Relaxed structures: P-62m NaO(10-10) on R-3m CaCN2(01-12)

3 cells of NaO(10-10) on 4 of CaCN2(01-12), with [1-213] along [2-1-10]; the film is strained by +0.7% and −2.8% in the plane and +0.8% along its normal. The learned potential PET-MAD placed the film on the substrate, for up to three pairs of terminations. DFT then relaxed up to 6 Å on each side of the interface, with the rest of the substrate held and the rest of the film rigid, and the same atoms of each slab alone.

The interface (28 C, 28 Ca, 56 N, 72 Na and 72 O atoms), relaxed in r2SCAN+rVV10:
256
Lattice="7.3338 0 0 0 10.7578 0 0 0 53.76" pbc="T T F"
N 1.835 1.681 6.844
N 5.502 1.681 6.844
N 1.835 7.06 6.844
N 5.502 7.06 6.844
C 1.836 0.521 7.208
C 5.503 0.521 7.208
C 1.836 5.9 7.208
C 5.503 5.9 7.208
Ca 0.003 3.148 7.286
Ca 3.67 3.148 7.286
Ca 0.003 8.527 7.286
Ca 3.67 8.527 7.286
N 1.837 4.724 7.598
N 5.503 4.724 7.598
N 1.837 10.103 7.598
N 5.503 10.103 7.598
N 0 2.965 9.686
N 3.667 2.965 9.686
N 0 8.344 9.686
N 3.667 8.344 9.686
C 0 1.831 10.146
C 3.667 1.831 10.146
Ca 1.835 4.524 10.105
Ca 5.502 4.524 10.105
C 0 7.21 10.146
C 3.667 7.21 10.146
Ca 1.835 9.903 10.105
Ca 5.502 9.903 10.105
N 0.001 0.696 10.608
N 3.667 0.696 10.608
N 0.001 6.075 10.608
N 3.667 6.075 10.608
N 1.833 4.2 12.566
N 5.5 4.2 12.566
N 1.833 9.578 12.566
N 5.5 9.578 12.566
Ca 0 0.379 13.05
Ca 3.667 0.379 13.05
C 1.833 3.069 13.05
C 5.5 3.069 13.05
Ca 0 5.758 13.05
Ca 3.667 5.758 13.05
C 1.833 8.448 13.05
C 5.5 8.448 13.05
N 1.833 1.938 13.534
N 5.5 1.938 13.534
N 1.833 7.317 13.534
N 5.5 7.317 13.534
N 0 0.071 15.485
N 3.667 0.071 15.485
N 0 5.449 15.485
N 3.667 5.449 15.485
Ca 1.833 1.629 15.969
Ca 5.5 1.629 15.969
C 0 4.319 15.969
C 3.667 4.319 15.969
Ca 1.833 7.008 15.969
Ca 5.5 7.008 15.969
C 0 9.697 15.969
C 3.667 9.697 15.969
N 0 3.188 16.453
N 3.667 3.188 16.453
N 0 8.567 16.453
N 3.667 8.567 16.453
N 1.833 1.321 18.404
N 5.5 1.321 18.404
N 1.833 6.699 18.404
N 5.5 6.699 18.404
C 1.833 0.19 18.889
C 5.5 0.19 18.889
Ca 0 2.879 18.889
Ca 3.667 2.879 18.889
C 1.833 5.568 18.889
C 5.5 5.568 18.889
Ca 0 8.258 18.889
Ca 3.667 8.258 18.889
N 1.833 4.438 19.373
N 5.5 4.438 19.373
N 1.833 9.817 19.373
N 5.5 9.817 19.373
N 3.757 2.625 21.278
N 3.575 8.021 21.347
N 7.267 7.989 21.337
N 0.064 2.554 21.361
C 3.649 1.464 21.634
C 0.013 6.822 21.718
Ca 1.937 4.171 21.751
Ca 5.559 4.167 21.803
C 3.677 6.87 21.776
Ca 1.717 9.516 21.785
Ca 5.444 9.516 21.841
C 7.322 1.44 21.878
N 3.545 0.3 22.012
N 0.092 5.664 22.093
N 3.773 5.734 22.212
N 7.246 0.327 22.398
N 2.127 3.998 24.102
Ca 3.444 0.373 24.317
N 5.561 3.986 24.299
N 5.166 9.435 24.361
Ca 0.201 5.407 24.514
C 5.505 8.247 24.538
C 1.89 2.887 24.572
N 5.829 7.085 24.686
C 5.308 2.881 24.769
Ca 3.81 5.71 24.773
C 1.815 8.302 24.815
N 1.764 9.54 24.794
N 1.857 7.09 24.858
Ca 7.085 0.229 25.026
N 1.681 1.775 25.039
N 5.084 1.789 25.293
O 0.562 4.576 26.638
Na 4.319 9.657 26.846
Na 3.246 2.35 27.004
Na 6.581 2.809 27.061
O 3.918 6.291 27.143
O 1.876 4.143 27.248
Na 1.684 6.413 27.187
O 6.473 10.155 27.17
O 0.006 0.628 27.293
Na 1.233 9.453 27.295
Na 6.095 5.887 27.369
O 4.663 7.578 27.404
O 3.446 0.578 28.709
O 4.969 2.878 28.82
Na 5.699 0.676 28.887
Na 3.634 4.792 28.883
O 1.051 7.796 28.942
Na 6.157 8.417 28.937
O 2.713 10.027 28.918
O 5.829 4.11 29.009
Na 1.287 1.144 29.078
Na 0.714 4.339 29.069
O 0.197 6.559 29.072
Na 3.292 7.793 29.061
Na 3.533 2.251 30.508
Na 5.923 5.852 30.566
Na 1.066 9.427 30.558
O 7.103 0.569 30.742
O 1.348 2.87 30.716
O 2.23 4.122 30.75
O 6.224 10.078 30.714
O 3.786 6.471 30.788
O 4.674 7.726 30.811
Na 6.318 2.85 30.904
Na 3.92 10.034 30.904
Na 1.47 6.464 30.97
Na 1.444 1.069 32.362
Na 3.889 4.655 32.362
Na 6.333 8.241 32.362
O 3.758 1.11 32.532
O 4.687 2.331 32.53
O 6.202 4.696 32.532
O 7.132 5.917 32.53
O 1.313 8.282 32.532
O 2.243 9.503 32.53
Na 5.935 0.46 32.704
Na 1.046 4.046 32.704
Na 3.49 7.632 32.704
O 0.126 1.09 34.307
O 0.987 2.339 34.307
Na 3.262 2.434 34.307
Na 6.106 3.026 34.306
O 2.571 4.676 34.307
O 3.431 5.925 34.307
Na 5.707 6.02 34.307
Na 1.217 6.612 34.306
O 5.016 8.262 34.307
O 5.876 9.511 34.307
Na 0.818 9.606 34.307
Na 3.661 10.198 34.306
Na 5.935 0.458 35.911
Na 1.046 4.044 35.911
Na 3.49 7.63 35.911
O 3.758 1.11 36.081
O 4.688 2.331 36.086
O 6.203 4.696 36.081
O 7.132 5.917 36.086
O 1.313 8.282 36.081
O 2.243 9.503 36.086
Na 1.444 1.067 36.251
Na 3.889 4.653 36.251
Na 6.334 8.239 36.251
Na 6.333 2.862 37.689
Na 1.444 6.448 37.689
Na 3.889 10.034 37.689
O 7.132 0.538 37.857
O 1.313 2.903 37.859
O 2.243 4.124 37.857
O 3.758 6.489 37.859
O 4.687 7.71 37.857
O 6.202 10.075 37.859
Na 3.49 2.253 38.031
Na 5.935 5.839 38.031
Na 1.046 9.425 38.031
O 3.431 0.546 39.634
Na 5.707 0.641 39.635
Na 1.217 1.233 39.634
O 5.016 2.883 39.635
O 5.876 4.132 39.634
Na 0.818 4.227 39.635
Na 3.661 4.819 39.634
O 0.126 6.469 39.635
O 0.987 7.718 39.634
Na 3.262 7.813 39.635
Na 6.106 8.405 39.634
O 2.571 10.055 39.635
Na 3.49 2.251 41.238
Na 5.935 5.837 41.238
Na 1.046 9.423 41.238
O 7.132 0.538 41.413
O 1.313 2.903 41.408
O 2.243 4.124 41.413
O 3.758 6.489 41.408
O 4.688 7.71 41.413
O 6.203 10.075 41.408
Na 6.334 2.86 41.578
Na 1.444 6.446 41.578
Na 3.889 10.032 41.578
Na 1.45 1.069 43.018
Na 3.894 4.655 43.018
Na 6.339 8.241 43.018
O 3.788 1.091 43.155
O 4.673 2.339 43.162
O 6.232 4.676 43.155
O 7.117 5.925 43.162
O 1.343 8.262 43.155
O 2.228 9.511 43.162
Na 5.941 0.464 43.373
Na 1.052 4.05 43.373
Na 3.497 7.636 43.373
Na 3.258 2.431 44.9
Na 5.702 6.017 44.9
Na 0.813 9.603 44.9
O 0.156 1.069 45.041
Na 6.098 3.031 44.969
O 2.6 4.654 45.041
Na 1.209 6.617 44.969
O 5.045 8.24 45.041
Na 3.654 10.203 44.969
O 0.977 2.345 45.061
O 3.422 5.931 45.061
O 5.866 9.517 45.061
Na 5.839 0.532 46.592
O 3.774 1.134 46.606
Na 0.95 4.118 46.592
O 6.219 4.72 46.606
Na 3.394 7.704 46.592
O 1.329 8.305 46.606
O 4.648 2.362 46.664
O 7.093 5.948 46.664
O 2.204 9.534 46.664
Na 1.65 0.888 46.842
Na 4.095 4.474 46.842
Na 6.54 8.06 46.842

The slab of R-3m CaCN2(01-12) alone (28 C, 28 Ca and 56 N atoms), relaxed in r2SCAN+rVV10:
112
Lattice="7.3338 0 0 0 10.7578 0 0 0 32" pbc="T T F"
N 1.835 1.681 6.872
N 5.502 1.681 6.872
N 1.835 7.06 6.872
N 5.502 7.06 6.872
C 1.836 0.521 7.237
C 5.503 0.521 7.237
C 1.836 5.9 7.237
C 5.503 5.9 7.237
Ca 0.003 3.148 7.314
Ca 3.67 3.148 7.314
Ca 0.003 8.527 7.314
Ca 3.67 8.527 7.314
N 1.837 4.724 7.627
N 5.503 4.724 7.627
N 1.837 10.103 7.627
N 5.503 10.103 7.627
N 0 2.965 9.714
N 3.667 2.965 9.714
N 0 8.344 9.714
N 3.667 8.344 9.714
Ca 1.835 4.524 10.134
Ca 5.502 4.524 10.134
Ca 1.835 9.903 10.134
Ca 5.502 9.903 10.134
C 0 1.831 10.175
C 3.667 1.831 10.175
C 0 7.21 10.175
C 3.667 7.21 10.175
N 0.001 0.696 10.636
N 3.667 0.696 10.636
N 0.001 6.075 10.636
N 3.667 6.075 10.636
N 1.833 4.2 12.595
N 5.5 4.2 12.595
N 1.833 9.578 12.595
N 5.5 9.578 12.595
Ca 0 0.379 13.079
Ca 3.667 0.379 13.079
C 1.833 3.069 13.079
C 5.5 3.069 13.079
Ca 0 5.758 13.079
Ca 3.667 5.758 13.079
C 1.833 8.448 13.079
C 5.5 8.448 13.079
N 1.833 1.938 13.563
N 5.5 1.938 13.563
N 1.833 7.317 13.563
N 5.5 7.317 13.563
N 0 0.071 15.514
N 3.667 0.071 15.514
N 0 5.449 15.514
N 3.667 5.449 15.514
Ca 1.833 1.629 15.998
Ca 5.5 1.629 15.998
C 0 4.319 15.998
C 3.667 4.319 15.998
Ca 1.833 7.008 15.998
Ca 5.5 7.008 15.998
C 0 9.697 15.998
C 3.667 9.697 15.998
N 0 3.188 16.482
N 3.667 3.188 16.482
N 0 8.567 16.482
N 3.667 8.567 16.482
N 1.833 1.321 18.433
N 5.5 1.321 18.433
N 1.833 6.699 18.433
N 5.5 6.699 18.433
C 1.833 0.19 18.917
C 5.5 0.19 18.917
Ca 0 2.879 18.917
Ca 3.667 2.879 18.917
C 1.833 5.568 18.917
C 5.5 5.568 18.917
Ca 0 8.258 18.917
Ca 3.667 8.258 18.917
N 1.833 4.438 19.401
N 5.5 4.438 19.401
N 1.833 9.817 19.401
N 5.5 9.817 19.401
N 0 2.571 21.353
N 3.666 2.571 21.353
N 0 7.95 21.353
N 3.667 7.95 21.353
C 0 1.431 21.805
C 3.667 1.431 21.805
Ca 1.833 4.115 21.849
Ca 5.5 4.115 21.849
C 0 6.81 21.805
C 3.667 6.81 21.805
Ca 1.833 9.494 21.849
Ca 5.5 9.494 21.849
N 0 0.291 22.261
N 3.667 0.291 22.261
N 0 5.67 22.26
N 3.667 5.67 22.26
N 1.833 3.932 24.338
N 5.5 3.932 24.338
N 1.834 9.311 24.338
N 5.5 9.311 24.338
Ca 0 0.124 24.656
Ca 3.667 0.124 24.656
C 1.834 2.749 24.708
C 5.5 2.749 24.708
Ca 0 5.503 24.656
Ca 3.667 5.503 24.656
C 1.834 8.128 24.707
C 5.5 8.128 24.708
N 1.834 1.584 25.064
N 5.501 1.584 25.064
N 1.834 6.963 25.063
N 5.5 6.963 25.064

The strained slab of P-62m NaO(10-10) alone (72 Na and 72 O atoms), relaxed in r2SCAN+rVV10:
144
Lattice="7.3338 0 0 0 10.7578 0 0 0 33.6" pbc="T T F"
O 0.44 4.481 6.635
Na 6.681 2.729 7.215
Na 1.719 6.115 7.185
Na 4.175 9.779 7.237
Na 3.221 2.431 7.428
O 1.524 3.737 7.409
Na 6 5.79 7.414
O 7.196 0.624 7.535
O 4.646 7.634 7.459
Na 0.967 9.475 7.499
O 6.269 10.185 7.496
O 3.848 6.354 7.572
O 3.356 0.609 8.953
O 4.899 2.879 8.964
O 2.614 10.046 9.048
O 0.996 7.763 9.06
Na 6.097 8.388 9.087
Na 5.645 0.702 9.171
O 5.779 4.075 9.241
Na 3.649 4.85 9.21
O 0.153 6.518 9.184
Na 3.245 7.783 9.178
Na 1.176 1.188 9.251
Na 0.647 4.337 9.284
Na 3.483 2.257 10.714
Na 5.888 5.875 10.735
Na 1.01 9.421 10.715
O 1.313 2.882 10.934
O 2.192 4.134 10.942
O 6.182 10.078 10.947
O 7.065 0.567 10.969
O 3.74 6.489 10.993
O 4.621 7.742 10.97
Na 6.296 2.853 11.128
Na 1.424 6.487 11.116
Na 3.858 10.022 11.066
Na 1.404 1.077 12.546
Na 3.849 4.663 12.546
Na 6.293 8.249 12.546
O 3.718 1.118 12.716
O 4.647 2.34 12.714
O 6.162 4.704 12.716
O 7.092 5.925 12.714
O 1.273 8.29 12.716
O 2.203 9.511 12.714
Na 5.895 0.469 12.888
Na 1.006 4.054 12.888
Na 3.45 7.64 12.888
O 0.086 1.098 14.492
O 0.947 2.348 14.491
Na 3.222 2.442 14.492
Na 6.066 3.035 14.491
O 2.531 4.684 14.492
O 3.391 5.934 14.491
Na 5.667 6.028 14.492
Na 1.177 6.621 14.491
O 4.976 8.27 14.492
O 5.836 9.52 14.491
Na 0.778 9.614 14.492
Na 3.621 10.207 14.491
Na 5.895 0.467 16.095
Na 1.006 4.053 16.095
Na 3.451 7.639 16.095
O 3.718 1.119 16.265
O 4.648 2.339 16.271
O 6.163 4.704 16.265
O 7.093 5.925 16.271
O 1.273 8.29 16.265
O 2.203 9.511 16.271
Na 1.404 1.076 16.435
Na 3.849 4.661 16.435
Na 6.294 8.247 16.435
Na 6.293 2.87 17.874
Na 1.404 6.456 17.874
Na 3.849 10.042 17.874
O 7.092 0.546 18.041
O 1.273 2.911 18.043
O 2.203 4.132 18.041
O 3.718 6.497 18.043
O 4.647 7.718 18.041
O 6.162 10.083 18.043
Na 3.45 2.262 18.215
Na 5.895 5.847 18.215
Na 1.006 9.433 18.215
O 3.391 0.555 19.818
Na 5.667 0.649 19.819
Na 1.177 1.242 19.818
O 4.976 2.891 19.819
O 5.836 4.141 19.818
Na 0.778 4.235 19.819
Na 3.621 4.828 19.818
O 0.086 6.477 19.819
O 0.947 7.726 19.818
Na 3.222 7.821 19.819
Na 6.066 8.413 19.818
O 2.531 10.063 19.819
Na 3.451 2.26 21.422
Na 5.895 5.846 21.422
Na 1.006 9.431 21.422
O 7.093 0.546 21.598
O 1.273 2.912 21.592
O 2.203 4.132 21.598
O 3.718 6.497 21.592
O 4.648 7.718 21.598
O 6.163 10.083 21.592
Na 6.294 2.869 21.762
Na 1.404 6.454 21.762
Na 3.849 10.04 21.762
Na 1.41 1.078 23.202
Na 3.854 4.664 23.202
Na 6.299 8.249 23.202
O 3.748 1.099 23.339
O 4.633 2.347 23.346
O 6.192 4.685 23.339
O 7.077 5.933 23.346
O 1.303 8.271 23.339
O 2.188 9.519 23.346
Na 5.901 0.473 23.558
Na 1.012 4.059 23.558
Na 3.457 7.645 23.558
Na 3.218 2.44 25.084
Na 5.662 6.026 25.084
Na 0.773 9.611 25.084
O 0.116 1.077 25.225
O 0.937 2.354 25.245
Na 6.058 3.039 25.154
O 2.56 4.663 25.225
O 3.382 5.939 25.245
Na 1.169 6.625 25.154
O 5.005 8.249 25.225
O 5.826 9.525 25.245
Na 3.614 10.211 25.154
Na 5.799 0.541 26.776
O 3.734 1.142 26.79
O 4.609 2.37 26.849
Na 0.91 4.127 26.776
O 6.179 4.728 26.79
O 7.053 5.956 26.849
Na 3.355 7.713 26.776
O 1.289 8.314 26.79
O 2.164 9.542 26.849
Na 1.61 0.896 27.026
Na 4.055 4.482 27.026
Na 6.5 8.068 27.026
